Relaxed surfaces of Ti6CN3 (P21/m)

Miller indices refer to the conventional cell with roughly a = 8.9 Å, b = 3.0 Å, c = 9.4 Å, beta = 115.4°. A slab's termination, or an adsorbate's site, needn't be the most stable one. Unless it was free, the lattice is the bulk crystal's, which may come from another functional.

A (20-1) slab (6 C, 18 N and 36 Ti atoms), relaxed in r2SCAN:
60
Lattice="2.9788 0 0 0 16.8985 0 0 0 26.5008" pbc="T T F"
C 0.745 4.856 7.597
Ti 2.234 14.588 7.567
N 0.745 1.788 7.664
N 0.745 7.891 7.744
Ti 0.745 12.005 7.748
Ti 2.234 0.466 7.839
Ti 2.234 3.374 7.821
Ti 2.234 6.349 7.783
Ti 2.234 9.248 8.026
N 0.745 13.923 8.725
N 2.234 11.233 8.881
Ti 0.745 4.827 9.72
Ti 0.745 1.884 9.78
N 2.234 0.399 9.908
N 2.234 6.301 9.851
Ti 0.745 7.679 9.893
Ti 2.234 13.119 9.942
Ti 0.745 15.811 9.945
C 2.234 3.373 10.155
Ti 0.745 10.608 10.198
C 0.745 13.037 11.724
Ti 2.234 0.663 12.028
Ti 2.234 6.018 11.99
Ti 0.745 3.353 12.099
N 0.745 16.066 12.069
N 0.745 10.139 12.239
Ti 2.234 14.602 12.192
Ti 2.234 8.773 12.341
Ti 2.234 11.632 12.419
N 0.745 5.278 13.225
N 2.234 2.593 13.276
Ti 0.745 13.137 14.081
Ti 0.745 15.996 14.159
Ti 0.745 10.167 14.308
N 2.234 14.631 14.262
Ti 2.234 4.518 14.402
N 2.234 8.703 14.431
Ti 0.745 1.853 14.511
Ti 0.745 7.208 14.472
C 2.234 11.733 14.776
C 0.745 4.498 16.346
Ti 2.234 14.161 16.302
Ti 2.234 0.192 16.607
N 0.745 1.57 16.65
N 0.745 7.472 16.593
Ti 2.234 8.958 16.556
Ti 0.745 11.65 16.559
Ti 2.234 5.987 16.721
Ti 2.234 3.044 16.781
N 0.745 13.536 17.62
N 2.234 10.847 17.776
Ti 0.745 15.522 18.475
Ti 0.745 1.522 18.718
Ti 0.745 4.497 18.68
Ti 0.745 7.405 18.661
N 2.234 6.083 18.837
Ti 2.234 12.764 18.752
N 2.234 16.878 18.756
C 2.234 3.015 18.904
Ti 0.745 10.182 18.933

A (10-1) slab (4 C, 12 N and 24 Ti atoms), relaxed in r2SCAN:
40
Lattice="2.9788 0 0 0 9.7092 0 0 0 30.5468" pbc="T T F"
Ti 2.234 7.242 7.534
N 0.745 6.076 8.15
Ti 2.234 4.958 8.972
Ti 2.234 9.495 8.964
N 0.745 1.049 9.381
Ti 2.234 2.349 10.179
Ti 0.745 7.247 10.162
C 0.745 3.946 10.405
N 2.234 8.551 10.805
Ti 0.745 0.222 11.334
Ti 2.234 5.123 11.554
N 0.745 6.465 12.132
C 2.234 1.406 12.339
Ti 0.745 2.934 12.46
Ti 2.234 7.808 12.808
N 2.234 4.144 13.373
Ti 0.745 5.404 13.941
Ti 0.745 0.503 14.008
N 2.234 8.972 14.703
Ti 2.234 2.882 15.041
Ti 0.745 7.782 15.506
N 0.745 1.692 15.843
Ti 2.234 0.452 16.539
Ti 2.234 5.26 16.606
N 0.745 6.52 17.174
Ti 0.745 2.855 17.739
Ti 2.234 7.73 18.087
C 0.745 9.258 18.208
N 2.234 4.199 18.414
Ti 0.745 5.541 18.993
Ti 2.234 0.732 19.213
N 0.745 2.112 19.742
C 2.234 6.718 20.142
Ti 2.234 3.417 20.385
Ti 0.745 8.315 20.367
N 2.234 9.615 21.165
Ti 0.745 1.169 21.583
Ti 0.745 5.706 21.575
N 2.234 4.587 22.397
Ti 0.745 3.421 23.013

A (10-2) slab (6 C, 18 N and 36 Ti atoms), relaxed in r2SCAN:
60
Lattice="2.9788 0 0 0 16.0549 0 0 0 28.1387" pbc="T T F"
C 2.234 6.225 8.051
Ti 0.745 7.653 8.112
Ti 2.234 10.204 8.334
Ti 0.745 12.689 8.329
Ti 2.234 15.303 8.25
N 2.234 3.343 8.422
Ti 0.745 4.839 8.431
Ti 0.745 2.046 8.72
N 0.745 0.043 9.328
N 2.234 8.467 9.377
N 2.234 13.542 9.387
N 0.745 11.011 9.488
Ti 2.234 6.518 10.311
N 0.745 5.09 10.523
Ti 0.745 9.202 10.519
Ti 2.234 3.645 10.588
Ti 0.745 14.429 10.552
Ti 2.234 0.707 10.693
Ti 2.234 11.849 10.777
C 0.745 2.1 11.379
C 2.234 14.912 12.1
Ti 0.745 5.151 12.752
Ti 0.745 0.218 12.88
Ti 2.234 7.788 12.858
Ti 2.234 2.597 13.015
N 2.234 11.97 12.98
Ti 0.745 13.397 13.003
Ti 0.745 10.551 13.117
N 0.745 8.616 13.93
N 2.234 5.996 13.982
N 2.234 0.886 14.209
N 0.745 3.506 14.157
Ti 2.234 15.006 15.021
Ti 0.745 6.905 15.123
Ti 2.234 12.16 15.136
N 0.745 13.587 15.158
Ti 0.745 1.714 15.281
Ti 2.234 9.284 15.259
Ti 2.234 4.35 15.387
C 0.745 10.645 16.038
C 2.234 7.401 16.76
Ti 0.745 8.795 17.446
Ti 0.745 13.707 17.361
Ti 2.234 0.3 17.619
N 2.234 4.412 17.616
Ti 0.745 5.857 17.551
Ti 2.234 11.128 17.587
Ti 0.745 2.983 17.828
N 2.234 14.546 18.651
N 0.745 1.034 18.762
N 2.234 9.459 18.811
N 0.745 12.015 18.752
Ti 2.234 7.456 19.418
Ti 2.234 4.663 19.708
N 0.745 6.159 19.717
Ti 2.234 12.867 19.809
Ti 0.745 15.352 19.804
Ti 0.745 10.254 19.888
Ti 2.234 1.849 20.027
C 0.745 3.276 20.087

A (20-3) slab (8 C, 24 N and 48 Ti atoms), relaxed in r2SCAN with the first 33 atoms held:
80
Lattice="2.9788 0 0 0 25.0114 0 0 0 28.0946" pbc="T T F"
Ti 0.745 6.11 11.663
Ti 0.745 18.983 11.775
Ti 2.234 16.217 12.065
C 2.234 24.838 12.094
N 0.745 9.744 12.204
Ti 2.234 3.656 12.38
N 0.745 14.841 12.452
Ti 0.745 1.283 12.666
N 2.234 7.17 12.712
Ti 2.234 13.448 12.726
N 0.745 4.768 13.344
Ti 0.745 23.502 13.33
Ti 2.234 10.655 13.39
N 2.234 22.108 13.604
Ti 0.745 8.282 13.676
N 2.234 2.194 13.852
C 0.745 12.111 13.962
Ti 0.745 20.732 13.991
Ti 2.234 17.967 14.281
Ti 2.234 5.828 14.393
Ti 0.745 15.347 14.653
Ti 0.745 3.209 14.765
Ti 2.234 0.443 15.055
C 2.234 9.064 15.084
N 0.745 18.981 15.194
Ti 2.234 12.893 15.37
N 0.745 24.079 15.442
Ti 0.745 10.52 15.656
N 2.234 16.407 15.702
Ti 2.234 22.685 15.716
Ti 0.745 7.727 16.32
N 0.745 14.006 16.334
Ti 2.234 19.893 16.38
Ti 0.745 5.09 7.575
N 2.234 3.746 7.657
Ti 0.745 2.404 8.207
Ti 2.234 24.535 8.276
Ti 0.745 21.952 8.875
Ti 2.234 7.014 9.144
N 0.745 0.531 9.165
Ti 2.234 19.511 9.419
N 0.745 5.72 9.542
Ti 0.745 16.994 9.705
N 2.234 23.005 9.714
Ti 2.234 4.263 9.797
C 2.234 15.577 9.851
Ti 2.234 1.426 10.397
Ti 0.745 14.262 10.418
N 0.745 20.539 10.365
N 2.234 12.777 10.632
Ti 0.745 24.102 10.696
N 2.234 18.013 10.809
C 0.745 2.892 10.901
Ti 0.745 11.522 11.101
Ti 2.234 8.699 11.306
Ti 2.234 21.623 11.443
N 2.234 6.325 16.615
Ti 0.745 17.535 16.777
N 2.234 11.455 16.869
C 0.745 21.27 17.004
Ti 0.745 4.943 17.058
Ti 2.234 15.07 17.198
Ti 2.234 2.244 17.332
Ti 0.745 24.587 17.613
Ti 0.745 12.463 17.777
Ti 2.234 9.662 17.948
C 2.234 18.444 17.936
N 0.745 3.182 18.313
Ti 2.234 22.059 18.336
N 0.745 8.407 18.417
Ti 2.234 6.933 18.642
N 2.234 0.665 18.695
Ti 0.745 19.66 18.769
C 0.745 5.622 19.237
N 0.745 23.216 19.272
Ti 2.234 4.21 19.42
Ti 0.745 1.68 19.671
N 2.234 20.687 19.968
Ti 2.234 24.244 20.157
Ti 0.745 21.772 20.711
